Relaxed structures from a DFT study of these cases:
- C in place of one Ti atom 0.2 Å below the TiN(100) surface
- C in place of one Ti atom 2.2 Å below the TiN(100) surface
- C in place of one Ti atom 4.2 Å below the TiN(100) surface

They can include metastable forms, forms that only their symmetry keeps from distorting, and reference structures, such as a clean host or a free molecule. Many lattices were held, and may come from another functional. Learned potentials proposed many of the starting structures, and made any amorphous part.

A slab (1 C, 48 N and 47 Ti atoms), relaxed in rev-vdW-DF2 with the first 32 atoms held:
96
Lattice="8.4645 0 0 0 8.4645 0 0 0 24.1" pbc="T T F"
N 0 0 5.5
Ti 2.116 0 5.5
N 4.232 0 5.5
Ti 6.348 0 5.5
Ti 0 2.116 5.5
N 2.116 2.116 5.5
Ti 4.232 2.116 5.5
N 6.348 2.116 5.5
N 0 4.232 5.5
Ti 2.116 4.232 5.5
N 4.232 4.232 5.5
Ti 6.348 4.232 5.5
Ti 0 6.348 5.5
N 2.116 6.348 5.5
Ti 4.232 6.348 5.5
N 6.348 6.348 5.5
Ti 0 0 7.616
N 2.116 0 7.616
Ti 4.232 0 7.616
N 6.348 0 7.616
N 0 2.116 7.616
Ti 2.116 2.116 7.616
N 4.232 2.116 7.616
Ti 6.348 2.116 7.616
Ti 0 4.232 7.616
N 2.116 4.232 7.616
Ti 4.232 4.232 7.616
N 6.348 4.232 7.616
N 0 6.348 7.616
Ti 2.116 6.348 7.616
N 4.232 6.348 7.616
Ti 6.348 6.348 7.616
Ti 2.121 0.003 9.729
Ti 6.345 0.01 9.702
N 8.464 0.001 9.738
N 2.117 2.116 9.742
Ti 4.238 2.117 9.734
N 6.349 2.113 9.745
Ti 8.46 2.121 9.734
Ti 2.117 4.23 9.725
N 4.234 4.235 9.739
Ti 6.347 4.222 9.716
N 8.462 4.235 9.739
N 2.116 6.349 9.737
Ti 4.233 6.349 9.729
N 6.348 6.349 9.706
Ti 8.463 6.346 9.733
N 4.235 8.463 9.738
N 6.354 0.005 11.83
N 4.235 2.117 11.825
N 8.46 2.117 11.831
N 2.116 4.237 11.814
N 6.348 4.233 11.823
N 0 6.35 11.832
N 4.231 6.352 11.828
Ti 6.345 6.366 11.785
N 2.109 8.464 11.818
Ti 2.116 2.122 11.878
Ti 6.348 2.098 11.889
Ti 4.237 4.24 11.875
Ti 8.459 4.247 11.867
Ti 2.118 6.346 11.854
Ti 0.001 8.453 11.858
Ti 4.227 8.461 11.871
Ti 2.106 0.013 13.908
Ti 4.246 2.12 13.932
Ti 8.451 2.098 13.945
Ti 2.114 4.228 13.913
Ti 4.328 6.347 13.945
N 6.348 6.347 13.879
Ti 8.369 6.362 13.947
N 2.117 2.124 13.975
N 6.347 2.123 13.981
N 4.241 4.242 13.977
N 8.462 4.242 13.972
Ti 6.354 4.297 13.964
N 2.115 6.347 13.951
Ti 6.359 8.418 14.044
N 0.004 8.454 13.977
N 4.227 8.459 13.979
Ti 2.123 2.165 15.942
Ti 4.287 4.296 15.948
Ti 8.424 4.299 15.941
Ti 2.119 6.308 15.919
Ti 4.113 8.415 15.938
Ti 6.357 2.159 15.998
N 6.349 4.133 16.042
N 0.109 6.343 16.033
N 4.128 6.354 16.034
Ti 0.057 8.395 16.021
N 4.235 2.118 16.111
N 0.03 2.173 16.067
N 2.122 4.248 16.094
C 6.338 8.379 16.121
N 2.098 8.462 16.107
N 6.784 0.29 17.248

A slab (1 C, 48 N and 47 Ti atoms), relaxed in rev-vdW-DF2 with the first 32 atoms held:
96
Lattice="8.4645 0 0 0 8.4645 0 0 0 24.1" pbc="T T F"
N 0 0 5.5
Ti 2.116 0 5.5
N 4.232 0 5.5
Ti 6.348 0 5.5
Ti 0 2.116 5.5
N 2.116 2.116 5.5
Ti 4.232 2.116 5.5
N 6.348 2.116 5.5
N 0 4.232 5.5
Ti 2.116 4.232 5.5
N 4.232 4.232 5.5
Ti 6.348 4.232 5.5
Ti 0 6.348 5.5
N 2.116 6.348 5.5
Ti 4.232 6.348 5.5
N 6.348 6.348 5.5
Ti 0 0 7.616
N 2.116 0 7.616
Ti 4.232 0 7.616
N 6.348 0 7.616
N 0 2.116 7.616
Ti 2.116 2.116 7.616
N 4.232 2.116 7.616
Ti 6.348 2.116 7.616
Ti 0 4.232 7.616
N 2.116 4.232 7.616
Ti 4.232 4.232 7.616
N 6.348 4.232 7.616
N 0 6.348 7.616
Ti 2.116 6.348 7.616
N 4.232 6.348 7.616
Ti 6.348 6.348 7.616
N 0 0.006 9.745
Ti 2.117 0.001 9.726
N 4.231 0 9.735
N 2.116 2.115 9.735
Ti 4.233 2.117 9.694
N 6.344 2.118 9.728
Ti 8.459 2.117 9.744
N 0.001 4.232 9.742
Ti 2.115 4.231 9.73
N 4.234 4.228 9.728
Ti 6.354 4.238 9.732
N 2.122 6.348 9.745
Ti 4.233 6.343 9.744
N 6.348 6.35 9.742
Ti 0.004 6.352 9.734
Ti 6.347 8.463 9.73
N 6.346 0.004 11.822
N 4.222 2.106 11.762
Ti 6.296 2.115 11.83
N 8.454 2.126 11.832
N 2.12 4.229 11.822
Ti 4.231 4.179 11.83
N 6.354 4.238 11.828
N 4.242 6.338 11.832
N 0.01 6.358 11.816
N 2.115 8.463 11.817
Ti 4.228 0.038 11.89
Ti 8.462 0.024 11.881
Ti 2.155 2.112 11.89
Ti 0.007 4.226 11.873
Ti 2.141 6.346 11.882
Ti 6.342 6.355 11.873
Ti 2.16 0.044 13.906
Ti 6.333 0.02 13.912
Ti 8.408 2.149 13.935
Ti 2.136 4.217 13.912
Ti 6.406 4.29 13.928
Ti 4.265 6.292 13.935
Ti 0.016 6.364 13.913
N 0.016 0.02 13.967
N 2.031 2.128 13.95
N 5.999 2.155 13.995
N 4.271 3.883 13.995
N 0.034 4.253 13.973
N 2.136 6.364 13.967
N 6.369 6.383 13.973
N 4.244 8.38 13.95
C 4.756 2.64 14.509
N 4.276 2.16 15.711
Ti 0.036 0.021 15.933
Ti 2.073 2.136 15.886
Ti 2.137 6.385 15.933
Ti 4.252 8.421 15.886
Ti 6.493 2.133 16.001
Ti 0.042 4.287 15.955
Ti 4.249 4.377 16.001
Ti 6.403 6.391 15.955
N 6.369 0.049 16.122
N 2.166 0.05 16.103
N 0.051 2.149 16.14
N 2.165 4.253 16.122
N 0.036 6.384 16.125
N 4.265 6.399 16.14
N 6.388 4.271 16.151

A slab (1 C, 48 N and 47 Ti atoms), relaxed in rev-vdW-DF2 with the first 32 atoms held:
96
Lattice="8.4645 0 0 0 8.4645 0 0 0 24.1" pbc="T T F"
N 0 0 5.5
Ti 2.116 0 5.5
N 4.232 0 5.5
Ti 6.348 0 5.5
Ti 0 2.116 5.5
N 2.116 2.116 5.5
Ti 4.232 2.116 5.5
N 6.348 2.116 5.5
N 0 4.232 5.5
Ti 2.116 4.232 5.5
N 4.232 4.232 5.5
Ti 6.348 4.232 5.5
Ti 0 6.348 5.5
N 2.116 6.348 5.5
Ti 4.232 6.348 5.5
N 6.348 6.348 5.5
Ti 0 0 7.616
N 2.116 0 7.616
Ti 4.232 0 7.616
N 6.348 0 7.616
N 0 2.116 7.616
Ti 2.116 2.116 7.616
N 4.232 2.116 7.616
Ti 6.348 2.116 7.616
Ti 0 4.232 7.616
N 2.116 4.232 7.616
Ti 4.232 4.232 7.616
N 6.348 4.232 7.616
N 0 6.348 7.616
Ti 2.116 6.348 7.616
N 4.232 6.348 7.616
Ti 6.348 6.348 7.616
N 0.004 0.006 9.749
N 4.231 0.001 9.728
Ti 6.361 0 9.722
Ti 0.006 2.12 9.746
N 2.12 2.114 9.737
Ti 4.228 2.122 9.69
N 6.348 2.116 9.736
Ti 2.11 4.242 9.74
N 4.23 4.227 9.736
Ti 6.35 4.232 9.724
N 8.462 4.229 9.746
Ti 4.232 6.338 9.733
N 6.345 6.348 9.738
Ti 8.464 6.349 9.738
N 2.116 6.351 9.738
Ti 2.108 8.457 9.718
N 0.016 2.117 11.849
Ti 2.177 2.122 11.813
N 4.231 2.112 11.779
N 2.109 4.235 11.828
N 6.341 4.227 11.812
N 4.223 6.339 11.805
N 8.456 6.349 11.814
N 6.359 8.463 11.807
Ti 0.004 0.019 11.881
N 2.124 0.01 11.853
Ti 4.245 0.043 11.862
Ti 6.296 2.109 11.882
Ti 4.228 4.179 11.897
Ti 8.454 4.221 11.885
Ti 2.108 6.361 11.868
Ti 6.34 6.352 11.863
Ti 6.298 0.034 13.889
N 6.401 2.107 13.943
Ti 6.283 4.185 13.899
Ti 2.081 4.27 13.914
Ti 4.169 6.334 13.882
Ti 8.451 6.333 13.906
N 4.313 8.341 13.86
Ti 2.186 0.039 14.012
N 8.463 0.001 13.988
Ti 0.057 2.13 13.966
N 8.413 4.238 13.98
N 4.201 4.266 13.958
N 6.321 6.34 13.953
N 2.085 6.387 13.978
N 2.292 2.208 14.086
C 3.303 1.681 14.846
N 4.115 2.166 15.805
Ti 6.316 2.109 15.871
Ti 4.194 4.316 15.898
Ti 8.337 4.281 15.948
Ti 6.284 6.356 15.911
Ti 4.157 8.418 15.858
Ti 2.025 6.372 15.965
Ti 8.39 8.429 15.962
N 6.247 0.014 16.077
N 6.24 4.232 16.106
N 4.16 6.373 16.081
N 8.377 6.358 16.111
N 8.299 2.126 16.173
Ti 1.812 2.189 16.168
N 2.028 4.247 16.161
N 1.97 8.43 16.271

A slab (1 C, 48 N and 47 Ti atoms), relaxed in rev-vdW-DF2 with the first 32 atoms held:
96
Lattice="8.4645 0 0 0 8.4645 0 0 0 24.1" pbc="T T F"
N 0 0 5.5
Ti 2.116 0 5.5
N 4.232 0 5.5
Ti 6.348 0 5.5
Ti 0 2.116 5.5
N 2.116 2.116 5.5
Ti 4.232 2.116 5.5
N 6.348 2.116 5.5
N 0 4.232 5.5
Ti 2.116 4.232 5.5
N 4.232 4.232 5.5
Ti 6.348 4.232 5.5
Ti 0 6.348 5.5
N 2.116 6.348 5.5
Ti 4.232 6.348 5.5
N 6.348 6.348 5.5
Ti 0 0 7.616
N 2.116 0 7.616
Ti 4.232 0 7.616
N 6.348 0 7.616
N 0 2.116 7.616
Ti 2.116 2.116 7.616
N 4.232 2.116 7.616
Ti 6.348 2.116 7.616
Ti 0 4.232 7.616
N 2.116 4.232 7.616
Ti 4.232 4.232 7.616
N 6.348 4.232 7.616
N 0 6.348 7.616
Ti 2.116 6.348 7.616
N 4.232 6.348 7.616
Ti 6.348 6.348 7.616
N 0.001 0.003 9.742
Ti 2.121 0.004 9.731
N 4.233 0.003 9.739
Ti 6.346 0.002 9.726
Ti 0 2.114 9.736
N 2.119 2.116 9.736
Ti 4.232 2.116 9.69
N 6.345 2.115 9.739
N 0 4.229 9.743
Ti 2.118 4.23 9.726
N 4.232 4.229 9.737
Ti 6.345 4.227 9.731
N 2.119 6.348 9.743
Ti 4.234 6.348 9.736
N 6.345 6.348 9.742
Ti 8.463 6.349 9.739
N 2.12 0.003 11.821
N 4.233 2.115 11.761
N 8.462 2.115 11.818
N 2.116 4.232 11.815
N 6.345 4.228 11.821
N 0 6.348 11.806
N 4.233 6.35 11.818
N 6.349 8.464 11.828
Ti 0.005 0.005 11.867
Ti 4.23 0.052 11.902
Ti 2.167 2.115 11.899
Ti 6.296 2.118 11.902
Ti 4.233 4.181 11.899
Ti 8.463 4.228 11.868
Ti 2.12 6.349 11.868
Ti 6.343 6.343 11.867
Ti 2.193 0.062 13.914
Ti 6.273 0.075 13.938
Ti 8.457 2.109 13.904
Ti 2.173 4.175 13.909
Ti 6.286 4.156 13.914
Ti 0.001 6.347 13.891
Ti 4.239 6.355 13.904
N 0.007 0.002 13.953
N 2.106 2.119 13.97
N 6.363 2.113 13.994
N 4.229 4.242 13.97
N 8.457 4.224 13.959
N 6.346 6.341 13.953
N 2.123 6.355 13.959
N 4.235 8.449 13.994
Ti 2.06 2.142 15.925
Ti 8.457 4.244 15.918
Ti 4.206 4.287 15.925
Ti 6.369 6.326 15.911
Ti 2.104 6.355 15.918
Ti 0.022 8.443 15.911
Ti 6.419 2.131 16.016
Ti 4.217 8.393 16.017
N 6.418 8.395 16
N 8.46 2.114 16.102
N 2.104 4.244 16.061
N 6.36 4.238 16.096
N 0.006 6.341 16.089
N 4.234 6.353 16.102
N 2.11 8.453 16.096
C 4.154 2.195 16.6
N 4.902 1.445 17.328

A slab (1 C, 48 N and 47 Ti atoms), relaxed in rev-vdW-DF2 with the first 32 atoms held:
96
Lattice="8.4645 0 0 0 8.4645 0 0 0 24.1" pbc="T T F"
N 0 0 5.5
Ti 2.116 0 5.5
N 4.232 0 5.5
Ti 6.348 0 5.5
Ti 0 2.116 5.5
N 2.116 2.116 5.5
Ti 4.232 2.116 5.5
N 6.348 2.116 5.5
N 0 4.232 5.5
Ti 2.116 4.232 5.5
N 4.232 4.232 5.5
Ti 6.348 4.232 5.5
Ti 0 6.348 5.5
N 2.116 6.348 5.5
Ti 4.232 6.348 5.5
N 6.348 6.348 5.5
Ti 0 0 7.616
N 2.116 0 7.616
Ti 4.232 0 7.616
N 6.348 0 7.616
N 0 2.116 7.616
Ti 2.116 2.116 7.616
N 4.232 2.116 7.616
Ti 6.348 2.116 7.616
Ti 0 4.232 7.616
N 2.116 4.232 7.616
Ti 4.232 4.232 7.616
N 6.348 4.232 7.616
N 0 6.348 7.616
Ti 2.116 6.348 7.616
N 4.232 6.348 7.616
Ti 6.348 6.348 7.616
N 0.016 0.007 9.739
N 4.245 0.013 9.742
Ti 6.362 0.004 9.734
Ti 0.008 2.119 9.709
N 2.125 2.124 9.737
Ti 4.236 2.13 9.734
N 6.358 2.125 9.735
N 0.004 4.236 9.734
Ti 2.137 4.177 9.666
N 4.239 4.248 9.739
Ti 6.351 4.241 9.709
N 6.356 6.357 9.737
Ti 8.409 6.37 9.666
Ti 2.135 0.055 9.763
Ti 4.288 6.367 9.763
N 2.114 6.346 10.071
C 1.623 5.855 11.29
N 6.385 0.011 11.81
N 2.154 0.118 11.828
N 0.02 2.133 11.81
N 4.243 2.153 11.81
N 6.365 4.253 11.81
N 2.119 4.635 11.798
N 0.403 6.352 11.798
N 4.351 6.386 11.828
Ti 0.079 0.049 11.863
Ti 6.362 2.13 11.866
Ti 2.139 2.165 11.868
Ti 8.435 4.202 11.869
Ti 4.281 4.311 11.863
Ti 6.397 6.371 11.868
Ti 4.221 8.453 11.86
Ti 2.154 0.024 13.89
Ti 6.397 0.007 13.893
Ti 0.053 2.154 13.909
N 2.148 2.161 13.949
Ti 4.239 2.165 13.893
Ti 2.149 4.301 13.937
Ti 6.386 4.285 13.909
Ti 0.068 6.381 13.937
Ti 4.257 6.386 13.89
N 6.393 6.38 13.949
N 0.043 0.036 13.965
N 4.271 0.039 13.961
N 6.377 2.145 13.964
N 0.031 4.264 13.967
N 4.268 4.276 13.965
N 2.165 6.397 14.081
Ti 0.039 0.041 15.939
Ti 4.271 0.039 15.934
Ti 6.38 2.148 15.928
Ti 2.155 2.161 15.927
Ti 0.032 4.264 15.943
Ti 4.273 4.271 15.939
Ti 6.393 6.388 15.927
Ti 2.154 6.387 16.021
N 2.155 0.032 16.107
N 6.383 0.033 16.098
N 0.037 2.15 16.106
N 4.265 2.151 16.099
N 2.154 4.28 16.118
N 6.382 4.269 16.106
N 0.048 6.387 16.118
N 4.264 6.388 16.107
